Relaxed surfaces of BaNpO4 (Pbcm)

Miller indices refer to the conventional cell with roughly a = 5.8 Å, b = 8.1 Å, c = 8.2 Å. A slab's termination, or an adsorbate's site, needn't be the most stable one. Unless it was free, the lattice is the bulk crystal's, which may come from another functional.

A (102) slab (16 Ba, 16 Np and 64 O atoms), relaxed in r2SCAN:
96
Lattice="8.1137 0 0 0 14.1175 0 0 0 28.6808" pbc="T T F"
O 0.496 6.014 8.013
O 3.561 13.073 8.013
O 7.94 3.138 8.214
O 4.231 10.197 8.214
O 3.45 6.58 8.921
O 0.607 13.639 8.921
O 5.86 5.517 9.017
O 6.31 12.576 9.017
Np 4.025 4.825 9.329
Np 8.065 4.772 9.278
Np 4.106 11.83 9.278
Np 0.032 11.884 9.329
Ba 2.513 1.265 9.351
Ba 1.543 8.324 9.351
Ba 6.65 1.249 9.47
O 4.633 3.005 9.487
Ba 5.52 8.308 9.47
O 7.537 10.064 9.487
O 2.17 4.085 9.704
O 1.886 11.144 9.704
O 0.222 6.453 10.671
O 3.835 13.512 10.671
O 7.525 3.672 10.765
O 4.646 10.731 10.765
O 0.671 1.112 11.264
O 3.386 8.171 11.264
O 4.16 5.293 11.473
O 8.011 12.351 11.473
O 3.508 1.787 12.077
O 0.549 8.846 12.077
O 6.144 0.746 12.152
O 6.027 7.805 12.152
Ba 1.619 3.739 12.559
Ba 2.438 10.798 12.559
Np 0.037 0.045 12.687
Np 4.095 0.088 12.68
Np 4.02 7.104 12.687
Np 8.076 7.147 12.68
Ba 5.7 3.512 12.756
Ba 6.47 10.57 12.756
O 7.49 5.454 13.243
O 2.002 6.461 13.206
O 4.681 12.513 13.243
O 2.055 13.52 13.206
O 0.258 1.803 13.965
O 3.799 8.862 13.965
O 4.652 6.09 14.132
O 7.519 13.149 14.132
O 3.462 3.523 14.548
O 0.595 10.582 14.548
O 4.315 0.751 14.716
O 7.856 7.81 14.716
O 0.624 4.159 15.438
O 3.433 11.218 15.438
O 6.112 3.152 15.475
O 6.058 10.211 15.475
Ba 2.414 6.102 15.925
Ba 1.643 13.161 15.925
Np 0.038 2.466 16.001
Np 4.094 2.51 15.994
Np 4.019 9.525 16.001
Np 8.077 9.569 15.994
Ba 6.495 5.875 16.122
Ba 5.676 12.933 16.122
O 2.087 1.808 16.529
O 1.97 8.867 16.529
O 7.565 0.768 16.603
O 4.606 7.826 16.603
O 3.954 4.321 17.208
O 0.103 11.38 17.208
O 4.728 1.443 17.417
O 7.443 8.502 17.417
O 0.589 5.942 17.915
O 3.468 13.001 17.915
O 7.892 3.16 18.01
O 4.279 10.219 18.01
O 5.943 5.529 18.977
O 6.227 12.587 18.977
Ba 2.594 1.306 19.211
O 3.481 6.608 19.193
Ba 1.463 8.364 19.211
O 0.576 13.667 19.193
Ba 6.57 1.29 19.33
Ba 5.6 8.348 19.33
Np 0.049 4.842 19.402
Np 4.089 4.788 19.352
Np 8.082 11.847 19.352
Np 4.008 11.901 19.402
O 2.253 4.096 19.664
O 1.803 11.155 19.664
O 4.664 3.034 19.76
O 7.507 10.092 19.76
O 0.174 6.475 20.467
O 3.883 13.534 20.467
O 7.618 3.599 20.667
O 4.553 10.658 20.667

A (120) slab (16 Ba, 16 Np and 64 O atoms), relaxed in r2SCAN:
96
Lattice="8.2006 0 0 0 14.0672 0 0 0 28.679" pbc="T T F"
O 0.517 1.233 8.111
O 3.61 1.238 8.085
O 0.1 4.191 8.54
O 3.976 4.202 8.492
O 4.503 7.61 8.787
O 7.709 7.664 8.806
O 6.238 2.181 8.926
Ba 2.053 5.938 8.857
O 1.946 8.803 9.06
Np 4.115 9.361 9.331
Np 8.191 9.385 9.291
O 6.249 10.111 9.267
Np 4.119 2.42 9.425
Np 8.194 2.401 9.445
Ba 2.09 13.517 9.424
Ba 6.108 5.486 9.574
O 0.511 11.183 9.59
O 3.664 11.204 9.595
Ba 6.163 12.802 9.854
O 1.993 2.548 10.107
O 4.262 0.463 10.642
O 8.062 0.459 10.626
O 4.617 3.439 10.961
O 7.683 3.398 10.969
O 0.574 6.073 11.173
O 3.503 6.092 11.183
O 8.169 8.99 11.44
O 4.122 8.987 11.494
O 6.144 6.69 12.037
Ba 2.046 10.691 12.246
O 4.69 12.309 12.185
O 7.638 12.305 12.184
O 2.057 13.381 12.301
Ba 2.051 3.879 12.427
Np 4.099 7.095 12.641
Np 8.187 7.093 12.622
Np 4.124 14.04 12.722
Np 8.199 14.038 12.727
Ba 6.151 10.224 13.024
O 6.165 0.64 13.059
Ba 6.13 3.36 13.103
O 0.57 1.692 13.2
O 3.549 1.697 13.197
O 2.038 7.56 13.19
O 4.132 5.246 13.834
O 8.149 5.253 13.829
O 4.663 8.088 14.136
O 7.627 8.098 14.111
O 3.537 10.7 14.543
O 0.573 10.69 14.568
O 0.052 13.536 14.85
O 4.069 13.543 14.845
O 4.652 3.025 15.482
O 7.63 3.03 15.479
O 6.163 11.229 15.489
Ba 2.071 1.361 15.576
O 2.035 4.082 15.619
Ba 2.049 8.565 15.655
Np 4.077 4.748 15.957
Np 0.002 4.751 15.952
Np 4.101 11.693 16.038
Np 0.014 11.696 16.057
Ba 6.149 0.843 16.252
O 6.144 5.408 16.378
Ba 6.154 8.098 16.433
O 0.563 6.484 16.495
O 3.51 6.48 16.494
O 2.057 12.098 16.642
O 0.031 9.798 17.239
O 4.079 9.802 17.185
O 4.698 12.696 17.496
O 7.626 12.716 17.506
O 0.517 1.324 17.709
O 3.583 1.282 17.718
O 3.939 4.258 18.037
O 0.139 4.262 18.053
O 6.208 2.174 18.572
Ba 2.037 5.986 18.825
O 4.536 7.585 19.084
O 7.689 7.606 19.089
Ba 2.092 13.303 19.105
Np 0.007 2.321 19.234
Np 4.081 2.302 19.254
Ba 6.11 5.272 19.255
Np 4.085 9.428 19.348
O 1.952 8.678 19.412
Np 0.01 9.404 19.388
O 6.255 9.985 19.619
O 1.962 2.54 19.753
Ba 6.147 12.851 19.822
O 0.491 11.125 19.873
O 3.698 11.178 19.892
O 8.101 0.531 20.139
O 4.224 0.52 20.187
O 4.591 3.483 20.594
O 7.684 3.489 20.568

A (101) slab (12 Ba, 12 Np and 48 O atoms), relaxed in r2SCAN:
72
Lattice="8.1137 0 0 0 10.0131 0 0 0 30.9696" pbc="T T F"
O 0.614 3.907 8.021
O 3.513 4.853 8.592
Ba 1.542 6.384 8.602
O 5.919 3.6 8.997
O 0.031 1.246 9.284
Np 8.084 3.214 9.624
Np 4.069 3.381 9.602
O 3.424 7.416 10.232
O 2.165 2.905 10.289
O 4.564 1.682 10.381
O 0.25 5.272 10.395
O 0.539 8.093 10.682
Ba 2.364 0.168 10.785
Ba 6.541 0.026 10.979
O 7.467 2.759 11.372
O 4.224 4.643 11.41
O 6.108 7.282 11.392
Np 4.062 6.767 11.896
Np 8.082 6.755 11.953
O 0.615 0.61 12.617
O 1.999 6.336 12.594
O 3.847 8.842 12.577
Ba 1.611 3.567 12.99
O 7.509 5.382 13.122
O 3.459 1.539 13.208
Ba 5.68 3.408 13.265
O 6.1 0.608 13.616
O 4.628 6.262 13.617
O 7.915 8.098 13.675
Np 0.007 0.12 14.335
Np 4.068 0.122 14.295
O 0.231 2.187 14.944
O 3.45 4.005 14.937
O 2.037 9.64 15.006
Ba 2.469 6.88 15.386
O 4.68 8.711 15.354
O 0.623 4.904 15.616
Ba 6.526 6.735 15.584
O 4.288 1.415 16.026
O 6.094 3.975 15.964
O 7.507 9.61 16.033
Np 4.064 3.482 16.635
Np 0.011 3.48 16.674
O 3.858 5.517 17.294
O 2.043 2.994 17.353
O 0.571 7.353 17.352
Ba 1.623 0.194 17.705
O 7.516 2.063 17.762
O 3.452 8.233 17.847
Ba 5.668 0.036 17.98
O 4.672 2.992 18.352
O 7.904 4.773 18.393
O 6.056 7.28 18.376
Np 4.026 6.86 19.017
Np 0.006 6.848 19.074
O 3.41 0.843 19.598
O 2.051 6.334 19.577
O 0.167 8.973 19.56
Ba 2.485 3.576 19.99
Ba 6.421 3.434 20.184
O 4.596 5.522 20.287
O 0.507 1.92 20.589
O 4.307 8.343 20.575
O 6.222 0.697 20.68
O 7.481 6.199 20.738
Np 4.027 0.389 21.346
Np 0.012 0.221 21.368
O 4.088 2.356 21.686
O 1.862 0.002 21.973
Ba 5.599 7.231 22.367
O 7.57 8.762 22.377
O 4.671 9.708 22.948

A (100) slab (8 Ba, 8 Np and 32 O atoms), relaxed in r2SCAN:
48
Lattice="8.1137 0 0 0 8.2006 0 0 0 27.5455" pbc="T T F"
Ba 1.652 2.05 8.415
Ba 2.405 6.15 8.415
O 3.462 0.366 9.102
O 3.462 3.734 9.102
O 0.595 4.466 9.102
O 0.595 7.834 9.102
O 6.085 0 10.251
O 6.086 4.1 10.251
O 0.28 2.05 10.427
O 3.777 6.15 10.427
Np 4.1 0.022 10.908
Np 4.1 4.078 10.908
Np 8.07 4.123 10.908
Np 8.07 8.178 10.908
O 4.177 2.05 11.604
O 7.994 6.15 11.604
O 2.029 0 11.651
O 2.028 4.1 11.651
O 7.512 0.495 12.639
O 7.512 3.606 12.639
O 4.659 4.595 12.639
O 4.659 7.706 12.639
Ba 1.597 2.05 13.614
Ba 2.459 6.15 13.614
Ba 5.654 2.05 13.932
Ba 6.516 6.15 13.932
O 3.455 0.495 14.907
O 3.455 3.606 14.907
O 0.602 4.595 14.907
O 0.602 7.706 14.907
O 6.085 0 15.895
O 0.12 2.05 15.941
O 6.085 4.1 15.895
O 3.937 6.15 15.941
Np 0.044 0.023 16.638
Np 0.044 4.078 16.638
Np 4.013 4.123 16.638
Np 4.013 8.178 16.638
O 4.337 2.05 17.119
O 7.834 6.151 17.119
O 2.029 0 17.295
O 2.028 4.1 17.295
O 7.519 0.366 18.444
O 7.519 3.734 18.444
O 4.652 4.467 18.444
O 4.652 7.835 18.444
Ba 5.709 2.05 19.131
Ba 6.462 6.151 19.131
